Relaxed structures: Pm-3m Ca3SnO(110) on Fm-3m Rb2O(110)

3 cells of Ca3SnO(110) on 3 of Rb2O(110), with [1-11] along [1-1-2]; the film is strained by −1.4% and −1.4% in the plane and +0.8% along its normal. The learned potential PET-MAD placed the film on the substrate, for up to three pairs of terminations. DFT then relaxed up to 6 Å on each side of the interface, with the rest of the substrate held and the rest of the film rigid, and the same atoms of each slab alone.

The interface (63 Ca, 45 O, 48 Rb and 21 Sn atoms), relaxed in r2SCAN+rVV10:
177
Lattice="4.7417 6.7058 0 -9.4834 6.7058 0 0 0 56" pbc="T T F"
Rb 0.004 1.752 6.868
Rb -4.745 4.96 6.869
Rb -0.004 4.96 6.869
Rb -4.737 8.457 6.868
Rb 0.004 8.457 6.868
Rb -4.745 11.666 6.869
O -2.38 3.351 7.232
O 2.362 3.351 7.232
O -2.38 10.057 7.232
O -4.747 6.706 9.181
O -0.006 6.706 9.181
O 4.736 6.706 9.181
Rb -7.115 5.045 9.364
Rb -2.374 5.045 9.364
Rb 2.368 5.045 9.364
Rb -7.112 8.366 9.368
Rb -2.371 8.366 9.368
Rb 2.371 8.366 9.368
Rb 0 1.676 11.742
O -2.371 3.353 11.742
O 2.371 3.353 11.742
Rb -4.742 5.029 11.742
Rb 0 5.029 11.742
Rb -4.742 8.382 11.742
Rb 0 8.382 11.742
O -2.371 10.059 11.742
Rb -4.742 11.735 11.742
O 0 0 14.113
Rb -2.371 1.676 14.113
Rb -7.113 5.029 14.113
Rb -2.371 5.029 14.113
Rb 2.371 5.029 14.113
O -4.742 6.706 14.113
O 0 6.706 14.113
Rb -7.113 8.382 14.113
Rb -2.371 8.382 14.113
Rb 0 1.676 16.484
O -2.371 3.353 16.484
O 2.371 3.353 16.484
Rb -4.742 5.029 16.484
Rb 0 5.029 16.484
Rb -4.742 8.382 16.484
Rb 0 8.382 16.484
O -2.371 10.059 16.484
Rb -4.742 11.735 16.484
O 0 0 18.855
Rb -2.371 1.676 18.855
Rb -7.113 5.029 18.855
Rb -2.371 5.029 18.855
Rb 2.371 5.029 18.855
O -4.742 6.706 18.855
O 0 6.706 18.855
Rb -7.113 8.382 18.855
Rb -2.371 8.382 18.855
Rb -4.712 8.357 21.078
O -2.502 10.086 21.083
O -2.316 3.399 21.178
Rb 0.069 5.117 21.161
Rb 0.096 8.469 21.252
Rb -4.707 11.738 21.253
O 2.404 3.433 21.367
Rb -4.975 5.043 21.381
Rb -0.144 1.796 21.563
Rb -2.304 5.024 23.332
Rb -2.458 8.793 23.426
O -4.476 6.76 23.573
O -0.306 6.961 23.568
Rb -6.691 8.36 23.631
Rb 2.201 5.357 23.788
Rb 1.869 8.531 24.571
O -0.326 0.562 24.711
Rb -3.232 11.86 24.952
Ca -4.634 6.12 25.641
Ca -0.898 7.077 25.677
Ca 0.341 2.37 25.828
Ca 4.037 6.458 26.909
O -2.865 6.585 27.105
Sn -0.54 9.964 27.081
Sn 0.962 5.291 27.273
Sn -6.775 7.733 27.331
Ca -3.727 8.989 27.313
O -1.263 2.09 27.361
Ca -2.124 4.262 27.44
O -4.479 11.112 27.377
Ca 1.802 8.133 28.794
Ca -6.116 10.526 28.835
Ca -4.5 6.057 28.945
Ca -1.373 7.154 28.939
Ca -2.938 11.741 28.857
Ca 0.237 2.521 29.047
Ca 1.014 5.431 30.647
O 0.225 7.681 30.61
Sn -3.679 8.828 30.64
Ca -0.542 9.937 30.604
O 1.817 3.21 30.695
Sn -2.153 4.332 30.659
O -6.049 5.474 30.65
Sn 4.167 6.553 30.675
Ca -6.823 7.716 30.677
Ca 0.244 2.662 32.34
Ca -4.497 6.015 32.34
Ca -1.336 7.133 32.34
Ca 1.825 8.25 32.34
Ca -6.078 10.486 32.34
Ca -2.917 11.603 32.34
O -1.336 2.103 34.053
Ca -2.126 4.339 34.053
Sn 1.035 5.456 34.053
O -2.917 6.574 34.053
Ca 4.196 6.574 34.053
Sn -6.868 7.692 34.053
Ca -3.707 8.809 34.053
Sn -0.546 9.927 34.053
O -4.497 11.044 34.053
Ca 0.244 2.662 35.767
Ca -4.497 6.015 35.767
Ca -1.336 7.133 35.767
Ca 1.825 8.25 35.767
Ca -6.078 10.486 35.767
Ca -2.917 11.603 35.767
O 1.825 3.221 37.48
Sn -2.126 4.339 37.48
O -6.078 5.456 37.48
Ca 1.035 5.456 37.48
Sn 4.196 6.574 37.48
Ca -6.868 7.692 37.48
O 0.244 7.692 37.48
Sn -3.707 8.809 37.48
Ca -0.546 9.927 37.48
Ca 0.244 2.662 39.193
Ca -4.497 6.015 39.193
Ca -1.336 7.133 39.193
Ca 1.825 8.25 39.193
Ca -6.078 10.486 39.193
Ca -2.917 11.603 39.193
O -1.336 2.103 40.906
Ca -2.126 4.339 40.906
Sn 1.035 5.456 40.906
O -2.917 6.574 40.906
Ca 4.196 6.574 40.906
Sn -6.868 7.692 40.906
Ca -3.707 8.809 40.906
Sn -0.546 9.927 40.906
O -4.497 11.044 40.906
Ca 0.244 2.662 42.619
Ca -4.497 6.015 42.619
Ca -1.336 7.133 42.619
Ca 1.825 8.25 42.619
Ca -6.078 10.486 42.619
Ca -2.917 11.603 42.619
O 1.823 3.221 44.291
Sn -2.158 4.329 44.301
O -6.08 5.456 44.291
Ca 1.06 5.467 44.322
Sn 4.164 6.564 44.301
Ca -6.842 7.702 44.322
O 0.243 7.691 44.291
Sn -3.739 8.799 44.301
Ca -0.52 9.937 44.322
Ca 0.172 2.638 45.904
Ca -1.408 7.108 45.904
Ca -2.989 11.579 45.904
Ca -4.558 5.994 46.207
Ca 1.764 8.229 46.207
Ca -6.139 10.464 46.207
O -1.157 2.169 47.743
Sn 0.982 5.44 47.676
O -2.738 6.64 47.743
Sn -6.921 7.675 47.676
Sn -0.599 9.91 47.676
O -4.318 11.11 47.743
Ca -2.229 4.304 47.813
Ca 4.093 6.54 47.813
Ca -3.81 8.775 47.813
Ca 0.573 2.78 49.105
Ca -1.008 7.251 49.105
Ca -2.588 11.722 49.105

The strained slab of Pm-3m Ca3SnO(110) alone (63 Ca, 21 O and 21 Sn atoms), relaxed in r2SCAN+rVV10:
105
Lattice="4.7417 6.7058 0 -9.4834 6.7058 0 0 0 38.4" pbc="T T F"
Ca 0.589 2.783 7.593
Ca -0.99 7.254 7.593
Ca -2.573 11.723 7.594
Ca -2.217 4.306 8.895
Ca 4.105 6.541 8.895
Ca -3.797 8.774 8.895
O -1.136 2.172 8.954
Sn 0.991 5.439 9.021
O -2.716 6.643 8.954
Sn -6.912 7.674 9.021
Sn -0.59 9.91 9.022
O -4.298 11.113 8.954
Ca -4.541 5.998 10.49
Ca 1.783 8.234 10.487
Ca -6.12 10.468 10.486
Ca 0.178 2.637 10.776
Ca -1.402 7.107 10.775
Ca -2.983 11.578 10.776
O 1.827 3.22 12.38
Sn -2.161 4.324 12.353
O -6.075 5.455 12.379
Ca 1.057 5.462 12.368
Sn 4.161 6.559 12.353
Ca -6.847 7.698 12.368
O 0.247 7.69 12.38
Sn -3.741 8.794 12.353
Ca -0.524 9.932 12.368
Ca 0.245 2.66 14.061
Ca -4.497 6.013 14.061
Ca -1.336 7.13 14.061
Ca 1.825 8.248 14.061
Ca -6.078 10.483 14.061
Ca -2.916 11.601 14.061
O -1.336 2.101 15.774
Ca -2.126 4.336 15.774
Sn 1.035 5.454 15.774
O -2.916 6.572 15.774
Ca 4.196 6.572 15.774
Sn -6.868 7.689 15.774
Ca -3.707 8.807 15.774
Sn -0.546 9.924 15.774
O -4.497 11.042 15.774
Ca 0.245 2.66 17.487
Ca -4.497 6.013 17.487
Ca -1.336 7.13 17.487
Ca 1.825 8.248 17.487
Ca -6.078 10.483 17.487
Ca -2.916 11.601 17.487
O 1.825 3.219 19.2
Sn -2.126 4.336 19.2
O -6.078 5.454 19.2
Ca 1.035 5.454 19.2
Sn 4.196 6.572 19.2
Ca -6.868 7.689 19.2
O 0.245 7.689 19.2
Sn -3.707 8.807 19.2
Ca -0.546 9.924 19.2
Ca 0.245 2.66 20.914
Ca -4.497 6.013 20.914
Ca -1.336 7.13 20.914
Ca 1.825 8.248 20.914
Ca -6.078 10.483 20.914
Ca -2.916 11.601 20.914
O -1.336 2.101 22.627
Ca -2.126 4.336 22.627
Sn 1.035 5.454 22.627
O -2.916 6.572 22.627
Ca 4.196 6.572 22.627
Sn -6.868 7.689 22.627
Ca -3.707 8.807 22.627
Sn -0.546 9.924 22.627
O -4.497 11.042 22.627
Ca 0.245 2.66 24.34
Ca -4.497 6.013 24.34
Ca -1.336 7.13 24.34
Ca 1.825 8.248 24.34
Ca -6.078 10.483 24.34
Ca -2.916 11.601 24.34
O 1.824 3.218 26.011
Sn -2.158 4.326 26.022
O -6.079 5.453 26.011
Ca 1.061 5.464 26.043
Sn 4.165 6.561 26.022
Ca -6.842 7.699 26.043
O 0.243 7.689 26.011
Sn -3.738 8.797 26.022
Ca -0.52 9.935 26.043
Ca 0.173 2.635 27.624
Ca -1.408 7.106 27.624
Ca -2.989 11.576 27.624
Ca -4.558 5.991 27.927
Ca 1.764 8.227 27.927
Ca -6.138 10.462 27.927
Sn 0.982 5.437 29.397
Sn -6.921 7.673 29.397
Sn -0.598 9.908 29.397
O -1.157 2.167 29.464
Ca -2.229 4.302 29.533
Ca 4.093 6.537 29.533
O -2.737 6.637 29.464
Ca -3.809 8.772 29.533
O -4.318 11.108 29.464
Ca 0.573 2.778 30.825
Ca -1.007 7.249 30.825
Ca -2.588 11.719 30.825
